Relaxed surfaces of Cu2HgGeTe4 (I-42m)

Miller indices refer to the conventional cell with roughly a = 6.1 Å, c = 11.9 Å. A slab's termination, or an adsorbate's site, needn't be the most stable one. Unless it was free, the lattice is the bulk crystal's, which may come from another functional.

A (001) slab (6 Cu, 3 Ge, 3 Hg and 12 Te atoms), relaxed in r2SCAN:
24
Lattice="6.1882 0 0 0 6.1882 0 0 0 32.2324" pbc="T T F"
Te 1.836 1.538 8.45
Cu 0 3.094 8.354
Te 4.353 4.65 8.45
Hg 0 0 10.031
Ge 3.094 3.094 10.165
Te 4.579 1.629 11.782
Te 1.609 4.559 11.782
Cu 3.094 0 13.102
Cu 0 3.094 13.132
Te 1.461 1.455 14.462
Te 4.727 4.733 14.462
Ge 0 0 16.116
Hg 3.094 3.094 16.116
Te 4.727 1.455 17.77
Te 1.461 4.733 17.77
Cu 3.094 0 19.13
Cu 0 3.094 19.1
Te 1.609 1.629 20.45
Te 4.579 4.559 20.45
Ge 3.094 3.094 22.067
Hg 0 0 22.201
Te 4.353 1.538 23.783
Te 1.836 4.65 23.783
Cu 0 3.094 23.878

A (001) slab (12 Cu, 6 Ge, 6 Hg and 24 Te atoms), relaxed in r2SCAN with the first 24 atoms held:
48
Lattice="6.1882 0 0 0 12.3764 0 0 0 30.5778" pbc="T T F"
Hg 0 0 11.466
Ge 3.094 3.094 11.466
Hg 0 6.188 11.466
Ge 3.094 9.282 11.466
Te 1.638 1.638 13.121
Te 4.55 4.55 13.121
Te 1.638 7.826 13.121
Te 4.55 10.739 13.121
Cu 3.094 0 14.462
Cu 0 3.094 14.462
Cu 3.094 6.188 14.462
Cu 0 9.282 14.462
Te 4.732 1.456 15.802
Te 1.456 4.732 15.802
Te 4.732 7.645 15.802
Te 1.456 10.92 15.802
Ge 0 0 17.457
Hg 3.094 3.094 17.457
Ge 0 6.188 17.457
Hg 3.094 9.282 17.457
Te 1.456 1.456 19.112
Te 4.732 4.732 19.112
Te 1.456 7.645 19.112
Te 4.732 10.92 19.112
Te 1.002 1.002 7.258
Te 5.188 5.187 7.257
Te 1.003 7.191 7.258
Te 5.187 11.375 7.258
Cu 3.095 0.001 8.413
Cu 0.001 3.095 8.413
Cu 3.096 6.188 8.413
Cu 0.001 9.283 8.414
Te 4.515 1.675 9.807
Te 1.675 4.515 9.807
Te 4.515 7.863 9.807
Te 1.675 10.703 9.807
Cu 0.009 3.099 20.458
Cu 3.131 6.227 20.488
Cu 3.018 12.3 20.458
Cu 0.156 9.323 20.6
Te 4.291 1.847 21.73
Te 1.631 4.531 21.931
Te 4.56 7.837 22.012
Te 1.893 10.641 22.087
Ge 1.87 7.611 22.208
Hg 6.097 12.371 22.364
Hg 5.016 5.125 23.202
Ge 3.209 3.316 23.785

A (112) slab (6 Cu, 3 Ge, 3 Hg and 12 Te atoms), relaxed in r2SCAN with the first 8 atoms held:
24
Lattice="7.4187 0 0 0 8.7515 0 0 0 22.303" pbc="T T F"
Ge 4.838 0 10.664
Cu 1.128 2.188 10.664
Hg 4.838 4.376 10.664
Cu 1.128 6.564 10.664
Te 2.287 0 11.351
Te 6.174 2.06 11.639
Te 2.135 4.376 11.558
Te 6.174 6.692 11.639
Ge 0.107 4.376 6.58
Hg 0.165 0 7.709
Cu 3.776 2.27 7.713
Cu 3.776 6.482 7.713
Te 5.082 4.376 7.767
Te 4.781 0 7.969
Te 1.323 2.452 8.09
Te 1.323 6.3 8.09
Cu 5.944 2.205 14.212
Ge 2.231 4.376 14.202
Cu 5.944 6.546 14.212
Hg 2.107 0 14.34
Te 7.126 4.376 14.981
Te 6.862 0 15.121
Te 3.549 2.331 15.185
Te 3.549 6.42 15.185

A (110) slab (6 Cu, 3 Ge, 3 Hg and 12 Te atoms), relaxed in r2SCAN with the first 8 atoms held:
24
Lattice="7.4187 0 0 -2.2568 7.0671 0 0 0 25.3276" pbc="T T F"
Te 6.083 0.976 11.506
Cu 3.709 0 11.634
Cu -1.128 3.534 11.634
Te 1.245 4.509 11.762
Hg 0 0 13.822
Te 2.702 0.894 13.822
Ge 2.581 3.534 13.822
Te 5.132 4.221 13.822
Te 1.131 4.592 6.867
Te 6.183 0.902 7.322
Cu -0.785 3.334 7.813
Cu 1.747 6.8 7.813
Hg 2.337 3.711 9.162
Ge 7.415 0.003 9.417
Te 2.515 0.819 9.516
Te 5.147 4.422 9.516
Te 1.257 4.5 15.899
Cu 3.746 0.013 16.022
Cu 6.289 3.495 16.022
Te 6.152 0.925 16.153
Hg 3.059 3.184 17.718
Te 2.574 0.526 18.25
Te 5.444 4.455 18.25
Ge 7.345 0.054 18.423

A (102) slab (10 Cu, 5 Ge, 5 Hg and 20 Te atoms), relaxed in r2SCAN:
40
Lattice="6.1882 0 0 0 17.226 0 0 0 23.2202" pbc="T T F"
Te 1.744 2.436 6.958
Te 1.391 6.507 7.095
Te 1.635 14.867 7.232
Te 1.514 10.759 7.299
Hg 0.465 0.182 7.731
Cu 0.417 4.34 7.863
Ge 0.28 8.644 7.919
Cu 0.323 12.859 7.975
Cu 2.836 2.074 9.243
Te 4.429 12.732 9.326
Te 4.635 3.971 9.384
Ge 3.036 14.977 9.417
Te 4.403 0.009 9.499
Hg 2.965 6.219 9.513
Cu 2.914 10.665 9.477
Te 4.577 8.683 9.639
Te 1.358 1.989 11.387
Cu 6.049 17.128 11.459
Ge 6.056 4.167 11.61
Te 1.519 10.417 11.627
Hg 6.131 12.78 11.61
Te 1.519 15.143 11.593
Te 1.358 6.345 11.833
Cu 6.049 8.432 11.761
Te 4.577 16.877 13.581
Hg 2.965 2.115 13.708
Te 4.403 8.325 13.722
Cu 2.914 14.895 13.743
Te 4.635 4.363 13.837
Ge 3.036 10.583 13.803
Te 4.429 12.828 13.894
Cu 2.836 6.26 13.977
Cu 0.323 12.701 15.245
Ge 0.28 16.916 15.301
Cu 0.417 3.994 15.358
Hg 0.465 8.152 15.489
Te 1.514 14.801 15.922
Te 1.635 10.693 15.988
Te 1.391 1.826 16.125
Te 1.744 5.898 16.262
